Relaxed crystal structures

BaP2N4 (P6322), relaxed in r2SCAN:
{"group": "P6_322", "cell": {"a": 5.015, "c": 8.488}, "sites": [["Ba", "2b", 0, 0, 0.25], ["P", "4f", "1/3", "2/3", 0.0587], ["N", "2c", "1/3", "2/3", 0.25], ["N", "6g", 0.3907, 0, 0]]}

BaP2N4 (F-43m), relaxed in r2SCAN:
{"group": "F-43m", "cell": {"a": 7.387}, "sites": [["Ba", "4b", 0.5, 0.5, 0.5], ["P", "4a", 0, 0, 0], ["P", "4c", 0.25, 0.25, 0.25], ["N", "16e", 0.1252, 0.1252, 0.1252]]}

BaP2N4 (Ima2), relaxed in r2SCAN:
{"group": "Ima2", "cell": {"a": 8.502, "b": 8.67, "c": 5.06}, "sites": [["Ba", "4b", 0.25, 0.5325, 0], ["P", "8c", 0.0622, 0.1657, 0.0153], ["N", "4a", 0, 0, 0.12], ["N", "4b", 0.25, 0.1628, 0.0131], ["N", "8c", -0.0059, 0.2976, 0.22]]}

BaAl2O4 (Ima2), relaxed in r2SCAN:
{"group": "Ima2", "cell": {"a": 8.445, "b": 9.053, "c": 5.325}, "sites": [["Ba", "4b", 0.25, 0.507, 0], ["Al", "8c", 0.0447, 0.1689, 0.0057], ["O", "4a", 0, 0, 0.1498], ["O", "4b", 0.25, 0.1762, -0.015], ["O", "8c", -0.0276, 0.3139, 0.1964]]}

BaP2N4 (I-4m2), relaxed in r2SCAN:
{"group": "I-4m2", "cell": {"a": 5.613, "c": 13.372}, "sites": [["Ba", "4e", 0, 0, 0.3556], ["P", "8i", 0.2472, 0, 0.0691], ["N", "4e", 0, 0, 0.1422], ["N", "8g", 0.2392, 0.2392, 0], ["N", "4f", 0.5, 0, 0.1319]]}

BaP2N4 (Imm2), relaxed in r2SCAN:
{"group": "Imm2", "cell": {"a": 8.408, "b": 8.816, "c": 5.001}, "sites": [["Ba", "2a", 0, 0, 0.5], ["Ba", "2b", 0, 0.5, 0.0539], ["P", "8e", 0.1914, 0.168, -0.0021], ["N", "4c", 0.2604, 0, 0.0843], ["N", "4d", 0, 0.1721, 0.0329], ["N", "8e", 0.2663, 0.2999, 0.1847]]}

BaAl2O4 (Imm2), relaxed in r2SCAN:
{"group": "Imm2", "cell": {"a": 8.592, "b": 9.159, "c": 5.203}, "sites": [["Ba", "2a", 0, 0, 0.5], ["Ba", "2b", 0, 0.5, 0.0297], ["Al", "8e", 0.2012, 0.1665, 0.0082], ["O", "4c", 0.2783, 0, 0.1242], ["O", "4d", 0, 0.1686, 0.0558], ["O", "8e", 0.267, 0.3205, 0.1754]]}

BaAlBO4 (I-4), relaxed in r2SCAN:
{"group": "I-4", "cell": {"a": 5.139, "c": 7.255}, "sites": [["Ba", "2a", 0, 0, 0], ["Al", "2b", 0, 0, 0.5], ["B", "2c", 0, 0.5, 0.25], ["O", "8g", 0.0643, 0.2716, 0.3642]]}

BaAlBO4 (R3), relaxed in PBEsol:
{"group": "R3", "cell": {"a": 5.023, "c": 12.817}, "sites": [["Ba", "3a", 0, 0, 0.492], ["Al", "3a", 0, 0, 0.0041], ["B", "3a", 0, 0, 0.2559], ["O", "3a", 0, 0, 0.1405], ["O", "9b", 0.2774, 0.3662, -0.0386]]}

BaAlBO4 (R3c), relaxed in r2SCAN:
{"group": "R3c", "cell": {"a": 5.054, "c": 25.651}, "sites": [["Ba", "6a", 0, 0, 0.246], ["Al", "6a", 0, 0, 0.0013], ["B", "6a", 0, 0, 0.127], ["O", "6a", 0, 0, 0.0693], ["O", "18b", 0.7334, 0.6353, -0.0203]]}
